Relaxed structures from a DFT study of these cases:
- benzoic acid adsorbed on bare Mo(110)
- the reaction PhCOOH → C7H5O2* + H* (by O-H scission; PhCOOH = benzoic acid) on bare Mo(110)
- the reaction PhCOOH → C7H5O2* + H* (by C-H scission; PhCOOH = benzoic acid) on bare Mo(110)

They can include metastable forms and reference structures, such as a clean host or a free molecule. Learned potentials proposed many of the starting structures, and made any amorphous part.

A slab (C7H6Mo64O2), relaxed in r2SCAN+rVV10 with the first 32 atoms held:
79
Lattice="10.8912 0 0 -3.6304 10.2683 0 0 0 27.5" pbc="T T F"
Mo 0.908 1.284 6
Mo 3.63 1.284 6
Mo 6.353 1.284 6
Mo 9.076 1.284 6
Mo 0 3.851 6
Mo 2.723 3.851 6
Mo 5.446 3.851 6
Mo 8.168 3.851 6
Mo -0.908 6.418 6
Mo 1.815 6.418 6
Mo 4.538 6.418 6
Mo 7.261 6.418 6
Mo -1.815 8.985 6
Mo 0.908 8.985 6
Mo 3.63 8.985 6
Mo 6.353 8.985 6
Mo 0 0 8.223
Mo 2.723 0 8.223
Mo 5.446 0 8.223
Mo 8.168 0 8.223
Mo -0.908 2.567 8.223
Mo 1.815 2.567 8.223
Mo 4.538 2.567 8.223
Mo 7.261 2.567 8.223
Mo -1.815 5.134 8.223
Mo 0.908 5.134 8.223
Mo 3.63 5.134 8.223
Mo 6.353 5.134 8.223
Mo -2.723 7.701 8.223
Mo 0 7.701 8.223
Mo 2.723 7.701 8.223
Mo 5.446 7.701 8.223
Mo 0.897 1.287 10.446
Mo 3.622 1.266 10.444
Mo 6.348 1.286 10.428
Mo 8.172 3.863 10.428
Mo 4.534 6.429 10.438
Mo 0.901 8.977 10.43
Mo 9.066 1.288 10.461
Mo 0.006 3.843 10.457
Mo 2.737 3.841 10.467
Mo 5.445 3.872 10.454
Mo -0.91 6.42 10.455
Mo 1.836 6.411 10.462
Mo 7.258 6.422 10.465
Mo -1.821 8.984 10.468
Mo 3.619 8.993 10.467
Mo 6.354 8.988 10.453
Mo 10.87 0.005 12.593
Mo 4.5 2.576 12.616
Mo 9.979 2.575 12.578
Mo -1.81 5.139 12.581
Mo 0.874 5.159 12.56
Mo 6.35 5.153 12.565
Mo 0.004 7.699 12.584
Mo 2.722 7.701 12.575
Mo 5.435 7.715 12.589
Mo 8.161 7.703 12.593
Mo -0.919 10.243 12.561
Mo 4.581 10.24 12.609
Mo 5.44 0.006 12.676
Mo 1.77 2.574 12.656
Mo 7.27 2.576 12.657
Mo 3.603 5.154 12.759
C 6.976 0.871 14.632
C 3.524 3.415 14.61
C 5.992 3.135 14.733
C 4.521 1.101 14.764
C 7.148 2.3 14.843
C 4.662 2.548 14.799
O 3.573 4.719 14.783
H 7.842 0.249 14.911
C 5.677 0.262 14.861
O 2.26 2.808 14.895
H 3.564 0.696 15.089
H 6.068 4.176 15.052
H 1.692 3.51 15.248
H 8.041 2.676 15.327
H 1.975 9.571 15.358

A slab (C7H6Mo64O2), relaxed in r2SCAN+rVV10 with the first 32 atoms held:
79
Lattice="10.8912 0 0 -3.6304 10.2683 0 0 0 27.5" pbc="T T F"
Mo 0.908 1.284 6
Mo 3.63 1.284 6
Mo 6.353 1.284 6
Mo 9.076 1.284 6
Mo 0 3.851 6
Mo 2.723 3.851 6
Mo 5.446 3.851 6
Mo 8.168 3.851 6
Mo -0.908 6.418 6
Mo 1.815 6.418 6
Mo 4.538 6.418 6
Mo 7.261 6.418 6
Mo -1.815 8.985 6
Mo 0.908 8.985 6
Mo 3.63 8.985 6
Mo 6.353 8.985 6
Mo 0 0 8.223
Mo 2.723 0 8.223
Mo 5.446 0 8.223
Mo 8.168 0 8.223
Mo -0.908 2.567 8.223
Mo 1.815 2.567 8.223
Mo 4.538 2.567 8.223
Mo 7.261 2.567 8.223
Mo -1.815 5.134 8.223
Mo 0.908 5.134 8.223
Mo 3.63 5.134 8.223
Mo 6.353 5.134 8.223
Mo -2.723 7.701 8.223
Mo 0 7.701 8.223
Mo 2.723 7.701 8.223
Mo 5.446 7.701 8.223
Mo 0.934 1.291 10.441
Mo 3.639 1.297 10.43
Mo 0.032 3.876 10.407
Mo 2.743 3.869 10.43
Mo 3.617 8.971 10.437
Mo 6.33 8.974 10.438
Mo 6.373 1.273 10.473
Mo 9.077 1.281 10.471
Mo 5.469 3.842 10.462
Mo 8.185 3.843 10.47
Mo -0.914 6.423 10.45
Mo 1.815 6.426 10.457
Mo 4.542 6.41 10.464
Mo 7.267 6.409 10.456
Mo -1.832 8.987 10.459
Mo 0.883 9 10.477
Mo 0.905 5.154 12.55
Mo 1.809 2.529 12.609
Mo 4.578 2.538 12.57
Mo -0.855 2.622 12.628
Mo 3.63 5.11 12.566
Mo 6.391 5.1 12.601
Mo 9.065 5.149 12.597
Mo -2.704 7.675 12.605
Mo 0.012 7.665 12.587
Mo 2.721 7.703 12.589
Mo 5.403 7.69 12.553
Mo 1.766 10.25 12.571
Mo 7.204 10.194 12.589
Mo 7.222 2.519 12.689
Mo 4.531 10.237 12.665
Mo 2.701 0.035 12.799
O 8.028 1.358 14.336
C 9.163 2.11 14.619
C -0.445 1.402 14.68
C 0.767 2.219 14.729
C -2.696 9.601 14.735
C 2.054 1.545 14.816
C 6.903 10.239 14.784
C 2.152 0.103 14.922
H -2.663 8.553 15.048
H 0.686 3.181 15.224
H 6.054 9.685 15.17
H 2.859 2.114 15.268
H 8.314 3.684 15.288
H -0.666 9.938 15.496
O 8.981 3.052 15.606

A slab (C7H6Mo64O2), relaxed in r2SCAN+rVV10 with the first 32 atoms held:
79
Lattice="10.8912 0 0 -3.6304 10.2683 0 0 0 27.5" pbc="T T F"
Mo 0.908 1.284 6
Mo 3.63 1.284 6
Mo 6.353 1.284 6
Mo 9.076 1.284 6
Mo 0 3.851 6
Mo 2.723 3.851 6
Mo 5.446 3.851 6
Mo 8.168 3.851 6
Mo -0.908 6.418 6
Mo 1.815 6.418 6
Mo 4.538 6.418 6
Mo 7.261 6.418 6
Mo -1.815 8.985 6
Mo 0.908 8.985 6
Mo 3.63 8.985 6
Mo 6.353 8.985 6
Mo 0 0 8.223
Mo 2.723 0 8.223
Mo 5.446 0 8.223
Mo 8.168 0 8.223
Mo -0.908 2.567 8.223
Mo 1.815 2.567 8.223
Mo 4.538 2.567 8.223
Mo 7.261 2.567 8.223
Mo -1.815 5.134 8.223
Mo 0.908 5.134 8.223
Mo 3.63 5.134 8.223
Mo 6.353 5.134 8.223
Mo -2.723 7.701 8.223
Mo 0 7.701 8.223
Mo 2.723 7.701 8.223
Mo 5.446 7.701 8.223
Mo 9.079 1.296 10.448
Mo 2.712 3.835 10.427
Mo 1.8 6.391 10.425
Mo -1.815 8.987 10.44
Mo 0.914 8.982 10.445
Mo 6.35 9.013 10.438
Mo 0.915 1.291 10.451
Mo 3.652 1.273 10.464
Mo 6.376 1.283 10.462
Mo -0.013 3.849 10.47
Mo 5.438 3.857 10.458
Mo 8.155 3.863 10.461
Mo -0.917 6.429 10.454
Mo 4.53 6.42 10.465
Mo 7.247 6.415 10.46
Mo 3.62 8.978 10.473
Mo 0.878 5.12 12.549
Mo 0.047 0.037 12.557
Mo 2.707 0.001 12.582
Mo 1.84 2.606 12.585
Mo 4.508 2.585 12.564
Mo 7.224 2.616 12.587
Mo 9.979 2.57 12.567
Mo 6.374 5.111 12.647
Mo 3.637 5.198 12.616
Mo 9.037 5.17 12.603
Mo -2.724 7.718 12.586
Mo -0.022 7.711 12.588
Mo 2.625 7.697 12.643
Mo 5.552 7.77 12.654
Mo 4.552 10.261 12.708
Mo 5.43 0.03 12.765
O 4.974 6.138 14.1
C 3.641 6.492 14.529
C 4.664 8.796 14.638
C 3.481 7.938 14.735
C 6.856 0.516 14.884
C 2.187 8.521 14.895
C 4.532 10.206 14.912
H 5.606 8.352 14.981
C 2.041 9.967 14.965
H 6.764 1.556 15.19
H 2.926 4.834 15.203
H 1.379 7.907 15.277
H 8.985 0.487 15.352
H 4.8 0.109 15.461
O 3.151 5.715 15.549

A slab (C7H6Mo64O2), relaxed in r2SCAN+rVV10 with the first 32 atoms held:
79
Lattice="10.8912 0 0 -3.6304 10.2683 0 0 0 27.5" pbc="T T F"
Mo 0.908 1.284 6
Mo 3.63 1.284 6
Mo 6.353 1.284 6
Mo 9.076 1.284 6
Mo 0 3.851 6
Mo 2.723 3.851 6
Mo 5.446 3.851 6
Mo 8.168 3.851 6
Mo -0.908 6.418 6
Mo 1.815 6.418 6
Mo 4.538 6.418 6
Mo 7.261 6.418 6
Mo -1.815 8.985 6
Mo 0.908 8.985 6
Mo 3.63 8.985 6
Mo 6.353 8.985 6
Mo 0 0 8.223
Mo 2.723 0 8.223
Mo 5.446 0 8.223
Mo 8.168 0 8.223
Mo -0.908 2.567 8.223
Mo 1.815 2.567 8.223
Mo 4.538 2.567 8.223
Mo 7.261 2.567 8.223
Mo -1.815 5.134 8.223
Mo 0.908 5.134 8.223
Mo 3.63 5.134 8.223
Mo 6.353 5.134 8.223
Mo -2.723 7.701 8.223
Mo 0 7.701 8.223
Mo 2.723 7.701 8.223
Mo 5.446 7.701 8.223
Mo 3.663 1.297 10.441
Mo 6.352 1.287 10.442
Mo 3.612 8.999 10.447
Mo 6.347 8.964 10.431
Mo 0.922 1.276 10.46
Mo 9.103 1.266 10.467
Mo 8.18 3.844 10.457
Mo -0.011 3.857 10.453
Mo 2.726 3.863 10.453
Mo 5.453 3.867 10.455
Mo -0.905 6.418 10.46
Mo 1.805 6.422 10.453
Mo 4.533 6.415 10.459
Mo 7.265 6.391 10.452
Mo -1.852 8.984 10.454
Mo 0.884 8.995 10.46
Mo 5.409 7.688 12.547
Mo 1.77 2.638 12.557
Mo 4.57 2.586 12.618
Mo 7.281 2.561 12.553
Mo 9.945 2.558 12.63
Mo -1.808 5.128 12.603
Mo 0.89 5.145 12.604
Mo 3.619 5.136 12.576
Mo 6.367 5.136 12.583
Mo 0.015 7.703 12.602
Mo 2.707 7.691 12.58
Mo 8.163 7.668 12.592
Mo 4.541 10.249 12.579
Mo 2.743 0.069 12.658
Mo 1.861 10.217 12.702
Mo 7.197 10.225 12.754
C 4.205 0.681 14.639
C 1.817 1.31 14.562
C -2.684 8.932 14.643
C -1.22 9.181 14.65
C 2.82 0.29 14.825
C 0.4 1.044 14.819
H 2.142 2.342 14.786
O 1.618 10.207 14.81
O 4.422 2.087 14.861
H 7.898 7.917 14.934
H -0.569 8.394 15.042
C 7.268 9.966 15.001
H -0.21 1.851 15.221
H 5.334 2.156 15.188
H 6.313 9.709 15.437

A slab (C7H6Mo64O2), relaxed in r2SCAN+rVV10 with the first 32 atoms held:
79
Lattice="10.8912 0 0 -3.6304 10.2683 0 0 0 27.5" pbc="T T F"
Mo 0.908 1.284 6
Mo 3.63 1.284 6
Mo 6.353 1.284 6
Mo 9.076 1.284 6
Mo 0 3.851 6
Mo 2.723 3.851 6
Mo 5.446 3.851 6
Mo 8.168 3.851 6
Mo -0.908 6.418 6
Mo 1.815 6.418 6
Mo 4.538 6.418 6
Mo 7.261 6.418 6
Mo -1.815 8.985 6
Mo 0.908 8.985 6
Mo 3.63 8.985 6
Mo 6.353 8.985 6
Mo 0 0 8.223
Mo 2.723 0 8.223
Mo 5.446 0 8.223
Mo 8.168 0 8.223
Mo -0.908 2.567 8.223
Mo 1.815 2.567 8.223
Mo 4.538 2.567 8.223
Mo 7.261 2.567 8.223
Mo -1.815 5.134 8.223
Mo 0.908 5.134 8.223
Mo 3.63 5.134 8.223
Mo 6.353 5.134 8.223
Mo -2.723 7.701 8.223
Mo 0 7.701 8.223
Mo 2.723 7.701 8.223
Mo 5.446 7.701 8.223
Mo 3.636 1.274 10.445
Mo -0.016 3.827 10.439
Mo 5.427 3.858 10.438
Mo 7.248 6.43 10.444
Mo -1.796 8.974 10.444
Mo 3.648 9.009 10.414
Mo 0.915 1.277 10.457
Mo 6.361 1.286 10.457
Mo 9.081 1.29 10.451
Mo 2.717 3.851 10.468
Mo 8.158 3.856 10.459
Mo -0.901 6.417 10.471
Mo 1.812 6.401 10.455
Mo 4.532 6.417 10.451
Mo 0.911 8.972 10.466
Mo 6.356 9 10.454
Mo 0.048 0.009 12.558
Mo 5.427 0.024 12.635
Mo -0.901 2.562 12.577
Mo 1.795 2.584 12.583
Mo 4.525 2.56 12.579
Mo 7.246 2.613 12.555
Mo 0.862 5.118 12.613
Mo 6.316 5.144 12.581
Mo 9.044 5.119 12.577
Mo -2.712 7.684 12.58
Mo 2.761 7.7 12.565
Mo -0.898 10.234 12.584
Mo 8.173 0.03 12.701
Mo 3.684 5.07 12.657
Mo -0.054 7.668 12.665
Mo 5.48 7.713 12.665
O 0.931 6.375 14.449
C 2.255 6.505 14.532
C 2.239 8.987 14.679
C 2.943 7.733 14.781
C 4.402 7.736 14.802
C 2.99 10.225 14.755
H 2.39 4.589 14.879
O 2.99 5.364 14.918
C 5.108 8.974 14.895
C 4.417 10.223 14.941
H 1.207 8.995 15.019
H 6.092 0.84 15.103
H 4.891 6.839 15.167
H 6.134 8.952 15.241
H 8.526 0.811 15.395

A slab (C7H6Mo64O2), relaxed in r2SCAN+rVV10 with the first 32 atoms held:
79
Lattice="10.8912 0 0 -3.6304 10.2683 0 0 0 27.5" pbc="T T F"
Mo 0.908 1.284 6
Mo 3.63 1.284 6
Mo 6.353 1.284 6
Mo 9.076 1.284 6
Mo 0 3.851 6
Mo 2.723 3.851 6
Mo 5.446 3.851 6
Mo 8.168 3.851 6
Mo -0.908 6.418 6
Mo 1.815 6.418 6
Mo 4.538 6.418 6
Mo 7.261 6.418 6
Mo -1.815 8.985 6
Mo 0.908 8.985 6
Mo 3.63 8.985 6
Mo 6.353 8.985 6
Mo 0 0 8.223
Mo 2.723 0 8.223
Mo 5.446 0 8.223
Mo 8.168 0 8.223
Mo -0.908 2.567 8.223
Mo 1.815 2.567 8.223
Mo 4.538 2.567 8.223
Mo 7.261 2.567 8.223
Mo -1.815 5.134 8.223
Mo 0.908 5.134 8.223
Mo 3.63 5.134 8.223
Mo 6.353 5.134 8.223
Mo -2.723 7.701 8.223
Mo 0 7.701 8.223
Mo 2.723 7.701 8.223
Mo 5.446 7.701 8.223
Mo 3.621 1.265 10.438
Mo 2.721 3.825 10.44
Mo -0.901 6.413 10.45
Mo 4.534 6.443 10.438
Mo 7.273 6.455 10.408
Mo 3.641 8.995 10.432
Mo 6.363 9.009 10.431
Mo 0.9 1.285 10.464
Mo 6.337 1.299 10.474
Mo 9.059 1.302 10.463
Mo 5.442 3.849 10.469
Mo -0.01 3.854 10.457
Mo 8.157 3.862 10.468
Mo 1.823 6.402 10.455
Mo -1.808 8.987 10.458
Mo 0.931 8.967 10.476
Mo -2.702 7.706 12.55
Mo 2.724 0 12.591
Mo 8.128 0.026 12.573
Mo 1.823 2.527 12.555
Mo 9.938 2.588 12.602
Mo -1.797 5.129 12.597
Mo 0.872 5.139 12.601
Mo 3.583 5.066 12.596
Mo 6.386 5.193 12.613
Mo -0.036 7.701 12.585
Mo 5.413 7.687 12.611
Mo 1.813 10.219 12.571
Mo 7.24 10.262 12.567
Mo 7.233 2.516 12.69
Mo 4.514 2.551 12.666
Mo 2.762 7.682 12.799
O 5.865 2.911 14.336
C 6.202 4.231 14.618
C 5.114 5.211 14.681
C 5.481 6.626 14.747
C 3.733 4.821 14.79
C 2.706 5.832 14.754
C 4.426 7.615 14.835
C 3.031 7.234 14.933
H 1.707 5.517 15.066
H 3.491 3.838 15.178
H 6.425 6.865 15.224
H 7.967 3.939 15.282
H 4.696 8.569 15.274
H 2.349 7.866 15.493
O 7.155 4.368 15.601

A slab (C7H6Mo64O2), relaxed in r2SCAN+rVV10 with the first 32 atoms held:
79
Lattice="10.8912 0 0 -3.6304 10.2683 0 0 0 27.5" pbc="T T F"
Mo 0.908 1.284 6
Mo 3.63 1.284 6
Mo 6.353 1.284 6
Mo 9.076 1.284 6
Mo 0 3.851 6
Mo 2.723 3.851 6
Mo 5.446 3.851 6
Mo 8.168 3.851 6
Mo -0.908 6.418 6
Mo 1.815 6.418 6
Mo 4.538 6.418 6
Mo 7.261 6.418 6
Mo -1.815 8.985 6
Mo 0.908 8.985 6
Mo 3.63 8.985 6
Mo 6.353 8.985 6
Mo 0 0 8.223
Mo 2.723 0 8.223
Mo 5.446 0 8.223
Mo 8.168 0 8.223
Mo -0.908 2.567 8.223
Mo 1.815 2.567 8.223
Mo 4.538 2.567 8.223
Mo 7.261 2.567 8.223
Mo -1.815 5.134 8.223
Mo 0.908 5.134 8.223
Mo 3.63 5.134 8.223
Mo 6.353 5.134 8.223
Mo -2.723 7.701 8.223
Mo 0 7.701 8.223
Mo 2.723 7.701 8.223
Mo 5.446 7.701 8.223
Mo 0.896 1.293 10.443
Mo 2.728 3.847 10.425
Mo 8.184 3.875 10.403
Mo -0.9 6.428 10.448
Mo 4.547 6.411 10.44
Mo 6.339 8.991 10.425
Mo 3.644 1.272 10.476
Mo 6.343 1.268 10.479
Mo 9.067 1.281 10.451
Mo 5.445 3.846 10.452
Mo 0.001 3.868 10.452
Mo 1.821 6.415 10.464
Mo 7.276 6.424 10.455
Mo -1.818 8.989 10.466
Mo 0.903 8.97 10.45
Mo 3.618 8.993 10.475
Mo 10.832 0.016 12.598
Mo 1.795 2.544 12.599
Mo 4.444 2.585 12.632
Mo 7.284 2.612 12.561
Mo 9.973 2.586 12.635
Mo 0.938 5.123 12.559
Mo 3.639 5.08 12.577
Mo 6.326 5.16 12.639
Mo -2.728 7.728 12.554
Mo -0.001 7.695 12.582
Mo 2.702 7.683 12.569
Mo 5.432 7.706 12.566
Mo -0.889 10.22 12.579
Mo -1.813 5.154 12.711
Mo 4.588 10.187 12.655
Mo 1.801 10.258 12.73
H 1.436 0.875 13.681
O 6.955 0.194 14.432
O 5.118 1.484 14.419
C 6.457 1.437 14.503
C 8.71 2.478 14.713
C 6.673 3.913 14.704
C 7.26 2.583 14.764
C 9.524 3.661 14.835
C 7.513 5.078 14.828
H 9.132 1.535 15.044
H 5.64 3.995 15.027
C 8.935 4.961 14.959
H -0.353 3.541 15.196
H 7.056 5.994 15.184
H -1.4 5.753 15.442
